Relaxed structures from a DFT study of the Si vacancy on Si-terminated fluorite CoSi2(111)

They can include metastable forms and reference structures, such as a clean host or a free molecule. Learned potentials proposed many of the starting structures, and made any amorphous part.

A slab (Co27Si53), relaxed in r2SCAN with the first 27 atoms held:
80
Lattice="5.638 -9.7653 0 5.638 9.7653 0 0 0 23" pbc="T T F"
Si 3.759 -6.51 6.5
Si 1.879 -3.255 6.5
Si 5.638 -3.255 6.5
Si 0 0 6.5
Si 3.759 0 6.5
Si 7.517 0 6.5
Si 1.879 3.255 6.5
Si 5.638 3.255 6.5
Si 3.759 6.51 6.5
Co 5.638 -7.595 7.267
Co 3.759 -4.34 7.267
Co 7.517 -4.34 7.267
Co 1.879 -1.085 7.267
Co 5.638 -1.085 7.267
Co 9.397 -1.085 7.267
Co 3.759 2.17 7.267
Co 7.517 2.17 7.267
Co 5.638 5.425 7.267
Si 5.638 -5.425 8.034
Si 3.759 -2.17 8.034
Si 7.517 -2.17 8.034
Si 1.879 1.085 8.034
Si 5.638 1.085 8.034
Si 9.397 1.085 8.034
Si 3.759 4.34 8.034
Si 7.517 4.34 8.034
Si 5.638 7.595 8.034
Si 5.63 -7.599 9.54
Si 3.759 -4.34 9.548
Si 7.517 -4.332 9.54
Si 1.872 -1.09 9.54
Si 5.646 -1.09 9.54
Si 9.397 -1.085 9.534
Si 3.759 2.17 9.533
Si 7.525 2.166 9.54
Si 5.638 5.434 9.54
Co 1.876 1.083 10.345
Co 5.642 1.083 10.345
Co 3.759 4.345 10.345
Co 5.648 -5.431 10.355
Co 3.759 -2.158 10.356
Co 7.524 -2.167 10.358
Co 9.397 1.078 10.357
Co 7.507 4.335 10.356
Co 5.632 7.598 10.358
Si 3.759 -6.511 11.136
Si 1.879 -3.255 11.137
Si 5.638 -3.255 11.137
Si 3.759 0.009 11.129
Si 1.887 3.25 11.129
Si 5.63 3.25 11.129
Si 0.003 0.001 11.155
Si 7.515 0.001 11.155
Si 3.759 6.507 11.157
Si 1.869 1.079 12.63
Si 5.649 1.079 12.63
Si 3.759 4.351 12.628
Si 5.681 -5.45 12.656
Si 7.52 -2.17 12.656
Si 3.759 -2.12 12.656
Si 9.397 1.082 12.656
Si 7.475 4.316 12.656
Si 5.636 7.595 12.656
Co 3.759 -6.491 13.421
Co 1.897 -3.265 13.422
Co 5.621 -3.264 13.422
Co 3.76 0.064 13.412
Co 1.935 3.223 13.413
Co 5.583 3.223 13.413
Co 0.001 -0.001 13.459
Co 7.517 0 13.459
Co 3.758 6.507 13.462
Si 5.608 -7.579 14.059
Si 3.759 -4.34 14.067
Si 7.486 -4.323 14.061
Si 1.879 -1.12 14.06
Si 5.639 -1.119 14.06
Si 9.397 -1.086 14.123
Si 7.548 2.187 14.06
Si 5.669 5.443 14.062

A slab (Co27Si53), relaxed in r2SCAN with the first 27 atoms held:
80
Lattice="5.638 -9.7653 0 5.638 9.7653 0 0 0 23" pbc="T T F"
Si 3.759 -6.51 6.5
Si 1.879 -3.255 6.5
Si 5.638 -3.255 6.5
Si 0 0 6.5
Si 3.759 0 6.5
Si 7.517 0 6.5
Si 1.879 3.255 6.5
Si 5.638 3.255 6.5
Si 3.759 6.51 6.5
Co 5.638 -7.595 7.267
Co 3.759 -4.34 7.267
Co 7.517 -4.34 7.267
Co 1.879 -1.085 7.267
Co 5.638 -1.085 7.267
Co 9.397 -1.085 7.267
Co 3.759 2.17 7.267
Co 7.517 2.17 7.267
Co 5.638 5.425 7.267
Si 5.638 -5.425 8.034
Si 3.759 -2.17 8.034
Si 7.517 -2.17 8.034
Si 1.879 1.085 8.034
Si 5.638 1.085 8.034
Si 9.397 1.085 8.034
Si 3.759 4.34 8.034
Si 7.517 4.34 8.034
Si 5.638 7.595 8.034
Si 5.629 -7.595 9.538
Si 7.504 -4.332 9.521
Si 1.88 -1.085 9.539
Si 9.392 -1.078 9.538
Si 3.75 2.169 9.524
Si 7.524 2.167 9.538
Si 5.635 5.433 9.524
Si 3.765 -4.348 9.552
Si 5.648 -1.087 9.552
Co 1.874 1.082 10.344
Co 3.743 4.349 10.299
Co 5.638 7.601 10.344
Co 5.653 -5.433 10.38
Co 3.755 -2.168 10.379
Co 7.532 -2.18 10.38
Co 5.636 1.101 10.361
Co 9.39 1.089 10.361
Co 7.502 4.334 10.361
Si 3.759 0.003 11.126
Si 5.626 3.262 11.143
Si 7.514 6.509 11.127
Si 5.636 -9.764 11.157
Si 3.753 -6.498 11.155
Si 5.637 -3.255 11.153
Si 7.504 -0.001 11.155
Si 1.882 3.236 11.151
Si 3.777 6.518 11.152
Si 3.753 4.343 12.462
Si 1.85 1.094 12.622
Si 5.617 7.616 12.622
Si 5.697 -5.462 12.679
Si 3.743 -2.161 12.679
Si 7.579 -2.202 12.679
Si 5.636 1.149 12.663
Si 9.389 1.09 12.659
Si 7.461 4.311 12.663
Co 3.755 -6.499 13.44
Co 5.65 -3.262 13.449
Co 3.75 0.048 13.399
Co 7.506 -0.002 13.44
Co 7.473 6.495 13.4
Co 11.263 0.008 13.464
Co 1.993 3.215 13.503
Co 5.53 3.317 13.486
Co 3.851 6.432 13.503
Si 3.77 -4.339 14.026
Si 1.872 -1.08 14.01
Si 5.643 -1.095 14.026
Si 5.63 -7.57 14.086
Si 9.372 -1.091 14.086
Si 7.504 2.178 14.067
Si 7.457 -4.305 14.177
Si 3.792 4.322 14.79
